Relaxed structures: Fm-3m NdTe(100) on Pm-3m Ni3Si(100)

5 cells of NdTe(100) on 8 of Ni3Si(100), with [031] along [011]; the film is strained by −2.4% and −2.4% in the plane and +0.6% along its normal. The learned potential PET-MAD placed the film on the substrate, for up to three pairs of terminations. DFT then relaxed up to 6 Å on each side of the interface, with the rest of the substrate held and the rest of the film rigid, and the same atoms of each slab alone.

The interface (20 Nd, 96 Ni, 32 Si and 20 Te atoms), relaxed in r2SCAN+rVV10:
168
Lattice="6.9158 6.9158 0 -6.9158 6.9158 0 0 0 38.4" pbc="T T F"
Ni -1.728 1.729 6.923
Ni 1.729 1.729 6.923
Ni -5.186 5.187 6.923
Ni -1.728 5.187 6.923
Ni 1.729 5.187 6.923
Ni 5.187 5.187 6.923
Ni -1.728 8.645 6.923
Ni 1.729 8.645 6.923
Si 0 0.001 7.058
Si -3.458 3.459 7.058
Si 0 3.459 7.058
Si 3.458 3.459 7.058
Si -3.458 6.917 7.058
Si 0 6.917 7.058
Si 3.458 6.917 7.058
Si 0 10.375 7.058
Ni -0.001 1.73 8.673
Ni -1.729 3.46 8.674
Ni 1.728 3.46 8.674
Ni -3.459 5.188 8.673
Ni -0.001 5.188 8.673
Ni 3.457 5.188 8.673
Ni -5.187 6.918 8.674
Ni -1.729 6.918 8.674
Ni 1.728 6.918 8.674
Ni 5.186 6.918 8.674
Ni -3.459 8.646 8.673
Ni -0.001 8.646 8.673
Ni 3.457 8.646 8.673
Ni -1.729 10.376 8.674
Ni 1.728 10.376 8.674
Ni -0.001 12.104 8.673
Ni -1.73 1.729 10.403
Ni 1.728 1.729 10.403
Si -3.456 3.458 10.417
Si 0.002 3.458 10.417
Ni -5.188 5.187 10.403
Ni -1.73 5.187 10.403
Ni 1.728 5.187 10.403
Ni 5.186 5.187 10.403
Si -6.914 6.916 10.417
Si -3.456 6.916 10.417
Si 0.002 6.916 10.417
Si 3.46 6.916 10.417
Ni -1.73 8.645 10.403
Ni 1.728 8.645 10.403
Si -3.456 10.374 10.417
Si 0.002 10.374 10.417
Ni 0 1.729 12.123
Ni -1.729 3.458 12.123
Ni 1.729 3.458 12.123
Ni -3.458 5.187 12.123
Ni 0 5.187 12.123
Ni 3.458 5.187 12.123
Ni -5.187 6.916 12.123
Ni -1.729 6.916 12.123
Ni 1.729 6.916 12.123
Ni 5.187 6.916 12.123
Ni -3.458 8.645 12.123
Ni 0 8.645 12.123
Ni 3.458 8.645 12.123
Ni -1.729 10.374 12.123
Ni 1.729 10.374 12.123
Ni 0 12.103 12.123
Si 0 0 13.852
Ni -1.729 1.729 13.852
Ni 1.729 1.729 13.852
Si -3.458 3.458 13.852
Si 0 3.458 13.852
Si 3.458 3.458 13.852
Ni -5.187 5.187 13.852
Ni -1.729 5.187 13.852
Ni 1.729 5.187 13.852
Ni 5.187 5.187 13.852
Si -3.458 6.916 13.852
Si 0 6.916 13.852
Si 3.458 6.916 13.852
Ni -1.729 8.645 13.852
Ni 1.729 8.645 13.852
Si 0 10.374 13.852
Ni -3.44 8.652 15.55
Ni 0.023 1.735 15.605
Ni -1.727 3.442 15.553
Ni 1.738 3.466 15.59
Ni -3.458 5.176 15.563
Ni -0.001 5.18 15.595
Ni 3.452 5.203 15.598
Ni -5.174 6.916 15.573
Ni -1.725 6.895 15.602
Ni 1.714 6.916 15.601
Ni 5.186 6.932 15.553
Ni -0.014 8.647 15.555
Ni 3.431 8.642 15.588
Ni -1.732 10.405 15.591
Ni 1.719 10.382 15.566
Ni 0.008 12.116 15.575
Si 0.026 3.514 17.331
Si 3.412 3.5 17.328
Ni -1.764 5.09 17.293
Ni -5.166 5.185 17.289
Ni 5.21 5.275 17.294
Si -6.909 6.914 17.303
Si -3.461 6.916 17.303
Si 0.036 6.903 17.33
Si 3.436 6.882 17.325
Ni -5.086 8.64 17.289
Ni 5.169 8.647 17.259
Ni -1.73 8.666 17.256
Ni 1.648 8.687 17.293
Si -0.01 10.381 17.316
Si 3.452 10.359 17.327
Ni 1.715 5.188 17.366
Ni 0.038 1.74 18.792
Ni -1.735 6.892 18.803
Ni -1.749 10.423 18.849
Ni 3.424 8.623 18.864
Ni -3.417 5.133 19.045
Ni 3.48 5.237 19.049
Ni -5.131 6.965 19.009
Ni 1.693 6.96 19.031
Ni 1.681 10.346 19.031
Ni -0.017 12.149 19.004
Ni -1.714 3.357 19.071
Ni 1.755 3.448 19.083
Ni -0.042 5.173 19.07
Ni 5.189 6.997 19.062
Ni -0.096 8.649 19.068
Ni -3.37 8.679 19.057
Te -5.196 5.3 20.947
Nd 0.316 1.181 21.278
Nd -2.437 6.768 21.265
Nd 3.165 9.49 21.297
Nd -1.055 10.844 21.315
Te -1.003 4.003 21.413
Nd 1.73 5.345 21.431
Te -3.855 9.523 21.398
Te 4.471 6.688 21.451
Te 0.38 8.093 21.468
Nd -5.193 5.355 24.165
Nd -1.036 3.965 24.514
Nd 4.495 6.745 24.536
Nd 0.332 8.12 24.548
Nd -3.803 9.506 24.501
Te 0.359 1.188 24.629
Te -2.446 6.723 24.624
Te 3.095 9.526 24.634
Te -1.023 10.903 24.642
Te 1.728 5.355 24.689
Te -1.034 3.972 27.675
Te -5.184 5.355 27.675
Te 4.498 6.738 27.675
Te 0.349 8.121 27.675
Te -3.801 9.505 27.675
Nd 0.346 1.206 27.917
Nd 1.73 5.355 27.917
Nd -2.42 6.739 27.917
Nd 3.113 9.505 27.917
Nd -1.037 10.888 27.917
Nd -1.037 3.975 30.783
Nd -5.187 5.358 30.783
Nd 4.495 6.741 30.783
Nd 0.346 8.124 30.783
Nd -3.804 9.507 30.783
Te 0.346 1.208 31.322
Te 1.729 5.357 31.322
Te -2.421 6.74 31.322
Te 3.112 9.506 31.322
Te -1.038 10.89 31.322

The strained slab of Fm-3m NdTe(100) alone (20 Nd and 20 Te atoms), relaxed in r2SCAN+rVV10:
40
Lattice="6.9158 6.9158 0 -6.9158 6.9158 0 0 0 24" pbc="T T F"
Te -1.027 4.095 6.765
Te -5.177 5.479 6.765
Te 4.505 6.862 6.767
Te 0.356 8.245 6.766
Te -3.793 9.628 6.765
Nd 0.356 1.329 7.473
Nd 1.739 5.478 7.473
Nd -2.411 6.861 7.473
Nd 3.122 9.628 7.473
Nd -1.027 11.011 7.473
Nd -1.028 4.095 9.986
Nd -5.177 5.478 9.986
Nd 4.505 6.861 9.988
Nd 0.355 8.244 9.987
Nd -3.794 9.627 9.986
Te 0.356 1.328 10.584
Te 1.738 5.478 10.584
Te -2.411 6.861 10.584
Te 3.122 9.628 10.584
Te -1.028 11.011 10.584
Te -1.027 4.092 13.527
Te -5.176 5.475 13.527
Te 4.506 6.858 13.527
Te 0.356 8.241 13.527
Te -3.793 9.625 13.527
Nd 0.354 1.326 13.769
Nd 1.737 5.475 13.769
Nd -2.413 6.858 13.769
Nd 3.12 9.625 13.769
Nd -1.029 11.008 13.769
Nd -1.03 4.095 16.634
Nd -5.18 5.478 16.634
Nd 4.503 6.861 16.634
Nd 0.353 8.244 16.634
Nd -3.796 9.627 16.634
Te 0.353 1.327 17.173
Te 1.736 5.477 17.173
Te -2.413 6.86 17.173
Te 3.119 9.626 17.173
Te -1.03 11.009 17.173

The interface (20 Nd, 96 Ni, 32 Si and 20 Te atoms), relaxed in r2SCAN+rVV10:
168
Lattice="6.9158 6.9158 0 -6.9158 6.9158 0 0 0 40.32" pbc="T T F"
Ni -0.001 1.729 7.396
Ni -1.73 3.459 7.396
Ni 1.728 3.459 7.396
Ni -3.459 5.187 7.396
Ni -0.001 5.187 7.396
Ni 3.456 5.187 7.396
Ni -5.188 6.917 7.396
Ni -1.73 6.917 7.396
Ni 1.728 6.917 7.396
Ni 5.186 6.917 7.396
Ni -3.459 8.645 7.396
Ni -0.001 8.645 7.396
Ni 3.456 8.645 7.396
Ni -1.73 10.375 7.396
Ni 1.728 10.375 7.396
Ni -0.001 12.102 7.396
Si 0 0.001 8.996
Ni -1.73 1.73 9.039
Ni 1.728 1.73 9.039
Si -3.457 3.459 8.996
Si 0 3.459 8.996
Si 3.458 3.459 8.996
Ni -5.188 5.187 9.039
Ni -1.73 5.187 9.039
Ni 1.728 5.187 9.039
Ni 5.186 5.187 9.039
Si -3.457 6.917 8.996
Si 0 6.917 8.996
Si 3.458 6.917 8.996
Ni -1.73 8.645 9.039
Ni 1.728 8.645 9.039
Si 0 10.375 8.996
Ni 0 1.729 10.749
Ni -1.73 3.458 10.749
Ni 1.728 3.458 10.749
Ni -3.458 5.187 10.749
Ni 0 5.187 10.749
Ni 3.457 5.187 10.749
Ni -5.188 6.916 10.749
Ni -1.73 6.916 10.749
Ni 1.728 6.916 10.749
Ni 5.186 6.916 10.749
Ni -3.458 8.645 10.749
Ni 0 8.645 10.749
Ni 3.457 8.645 10.749
Ni -1.73 10.374 10.749
Ni 1.728 10.374 10.749
Ni 0 12.102 10.749
Si 0 0 12.464
Ni -1.729 1.729 12.464
Ni 1.729 1.729 12.464
Si -3.458 3.458 12.464
Si 0 3.458 12.464
Si 3.458 3.458 12.464
Ni -5.187 5.187 12.464
Ni -1.729 5.187 12.464
Ni 1.729 5.187 12.464
Ni 5.187 5.187 12.464
Si -3.458 6.916 12.464
Si 0 6.916 12.464
Si 3.458 6.916 12.464
Ni -1.729 8.645 12.464
Ni 1.729 8.645 12.464
Si 0 10.374 12.464
Ni 0 1.729 14.193
Ni -1.729 3.458 14.193
Ni 1.729 3.458 14.193
Ni -3.458 5.187 14.193
Ni 0 5.187 14.193
Ni 3.458 5.187 14.193
Ni -5.187 6.916 14.193
Ni -1.729 6.916 14.193
Ni 1.729 6.916 14.193
Ni 5.187 6.916 14.193
Ni -3.458 8.645 14.193
Ni 0 8.645 14.193
Ni 3.458 8.645 14.193
Ni -1.729 10.374 14.193
Ni 1.729 10.374 14.193
Ni 0 12.103 14.193
Si 0.004 0.005 15.903
Ni -1.701 1.705 15.931
Si -3.446 3.456 15.887
Si 0.004 3.466 15.898
Ni -1.714 5.215 15.943
Ni 1.728 5.195 15.935
Ni 5.187 5.197 15.936
Si -3.451 6.907 15.9
Si -0.004 6.912 15.907
Si 3.46 6.915 15.902
Ni -5.178 8.639 15.921
Ni -1.713 8.636 15.937
Ni 1.719 8.621 15.926
Si -3.454 10.37 15.897
Si 0.004 10.371 15.902
Ni 1.706 12.1 15.922
Ni -1.707 3.45 17.625
Ni 1.736 3.458 17.643
Ni -3.474 5.162 17.632
Ni -5.18 6.904 17.648
Ni 3.477 8.639 17.623
Ni 1.744 10.352 17.63
Ni 0.04 1.748 17.682
Ni 0.011 5.202 17.704
Ni 3.465 5.2 17.673
Ni -1.733 6.924 17.735
Ni 1.718 6.912 17.696
Ni 5.212 6.911 17.712
Ni -3.445 8.623 17.653
Ni 0.005 8.63 17.687
Ni -1.722 10.379 17.663
Ni -0.005 12.108 17.693
Si 3.435 6.929 19.246
Si -3.457 10.351 19.201
Si 0.031 10.388 19.214
Si 0.036 0.037 19.278
Si 0.061 3.485 19.337
Si -3.497 6.876 19.297
Si 3.468 10.313 19.319
Ni -1.694 1.771 19.434
Ni -1.798 5.122 19.399
Si 0.012 6.952 19.371
Ni 1.763 5.132 19.519
Ni -5.108 8.622 19.495
Ni -1.702 8.733 19.522
Ni 1.8 8.668 19.481
Ni 1.736 12.052 19.451
Ni 5.126 5.17 19.586
Nd -1.071 5.189 21.927
Nd -5.315 6.618 21.918
Nd 4.252 7.991 21.929
Nd 0.309 9.276 21.922
Nd 2.862 3.703 22.023
Te -1.23 12.082 22.705
Te -2.491 7.931 22.884
Te 3.016 10.777 22.941
Te 0.125 2.372 22.973
Te 1.618 6.521 22.99
Te 3.025 3.751 26.02
Te -5.28 6.52 26.02
Nd -2.506 7.9 26.027
Te 4.404 7.902 26.047
Te 0.255 9.294 26.028
Nd 3.025 10.673 26.046
Nd -1.133 12.057 25.951
Nd 0.255 2.368 26.066
Te -1.125 5.137 26.055
Nd 1.639 6.52 26.075
Te 0.255 2.374 29.151
Te 1.639 6.523 29.151
Te -2.511 7.906 29.151
Te 3.022 10.673 29.151
Te -1.128 12.056 29.151
Nd 3.019 3.757 29.393
Nd -1.13 5.14 29.393
Nd -5.28 6.523 29.393
Nd 4.402 7.907 29.393
Nd 0.253 9.29 29.393
Nd 0.252 2.376 32.258
Nd 1.635 6.526 32.258
Nd -2.514 7.909 32.258
Nd 3.019 10.675 32.258
Nd -1.131 12.059 32.258
Te 3.018 3.759 32.797
Te -1.131 5.142 32.797
Te -5.281 6.525 32.797
Te 4.402 7.908 32.797
Te 0.252 9.291 32.797
